Relaxed point defects in CaNaPd8Al2 (P4/nmm)

Each is one defect in a periodic cell, named by the atoms that it adds and removes. Nearby atoms may have rearranged, and its site needn't be the most stable one. Unless it was free, the lattice is the bulk crystal's, which may come from another functional.

One interstitial B atom (Al16BCa8Na8Pd64), relaxed in r2SCAN with the lattice free:
97
Lattice="11.5921 0 0 -5.796 -5.796 11.3025 0 -23.1841 22.605" pbc="T T T"
Pd 1.451 -1.462 2.021
Na 4.331 -1.462 1.968
Na 10.164 -1.462 1.968
Pd 7.247 -1.462 2.086
Pd -0.01 -2.896 4.098
Pd 2.912 -2.896 4.098
Pd 5.779 -2.901 4.094
Pd 8.716 -2.901 4.094
Al 1.451 -4.359 5.588
Al 4.348 -4.358 5.636
Al 7.247 -4.358 5.582
Al 10.147 -4.358 5.636
Pd 0.012 -5.789 7.179
Pd 2.89 -5.789 7.179
Pd 5.817 -5.79 7.172
Pd 8.678 -5.79 7.172
Pd 1.451 -7.258 9.187
Pd 7.247 -7.258 9.248
Ca -1.483 -7.258 9.317
Ca 4.386 -7.258 9.317
Pd -0.047 -8.756 11.288
Pd 2.95 -8.756 11.288
Pd 5.806 -8.702 11.288
Pd 8.689 -8.702 11.288
B 1.451 -7.258 11.288
Pd -2.903 -5.814 11.288
Pd 5.806 -5.814 11.288
Ca 7.247 -10.157 13.241
Pd 1.451 -13.054 13.328
Na 4.352 -13.054 13.264
Pd 7.247 -13.054 13.315
Na 10.142 -13.054 13.264
Pd -1.441 -10.152 13.332
Ca 1.451 -10.192 13.259
Pd 4.344 -10.152 13.332
Pd -0.017 -14.485 15.404
Pd 2.919 -14.485 15.404
Pd 5.787 -14.485 15.405
Pd 8.707 -14.485 15.405
Pd -2.885 -11.622 15.405
Pd -0.017 -11.623 15.404
Pd 2.919 -11.623 15.404
Pd 5.787 -11.622 15.405
Al 1.451 -15.953 16.885
Al 4.351 -15.953 16.939
Al 7.247 -15.952 16.89
Al 10.144 -15.953 16.939
Al 1.451 -13.054 16.939
Al 7.247 -13.054 16.947
Al -1.448 -13.054 16.993
Al 4.351 -13.054 16.993
Pd 0.02 -17.39 18.473
Pd 2.883 -17.39 18.473
Pd 5.813 -17.389 18.478
Pd 8.681 -17.389 18.478
Pd -2.906 -14.523 18.482
Pd 0.021 -14.522 18.474
Pd 2.882 -14.522 18.474
Pd 5.809 -14.523 18.482
Pd -1.45 -15.946 20.545
Pd 4.353 -15.946 20.545
Ca -1.445 -18.85 20.637
Pd 1.451 -18.85 20.563
Ca 4.348 -18.85 20.637
Pd 7.247 -18.85 20.554
Na -4.345 -15.97 20.608
Na 1.451 -15.955 20.614
Pd 5.749 -23.148 22.59
Pd 8.746 -23.148 22.59
Pd -0.004 -20.305 22.59
Pd 2.906 -20.305 22.59
Pd 5.803 -20.292 22.59
Pd 8.691 -20.292 22.59
Pd -2.901 -17.408 22.59
Pd -0.004 -17.395 22.59
Pd 2.906 -17.395 22.59
Pd 5.803 -17.408 22.59
Ca 1.451 -21.747 24.543
Pd -1.452 -21.752 24.635
Pd 4.355 -21.752 24.635
Ca 7.247 -21.711 24.561
Pd -2.876 -23.207 26.699
Pd -0.01 -23.212 26.703
Pd 2.912 -23.212 26.703
Pd 5.779 -23.207 26.699
Al 1.451 -24.646 28.241
Al 7.247 -24.646 28.233
Al -1.446 -24.646 28.29
Al 4.349 -24.646 28.29
Pd -2.913 -26.106 29.775
Pd 0.017 -26.107 29.78
Pd 2.885 -26.107 29.78
Pd 5.816 -26.106 29.775
Pd -1.443 -27.55 31.848
Pd 4.346 -27.55 31.848
Na -4.345 -27.541 31.917
Na 1.451 -27.525 31.91
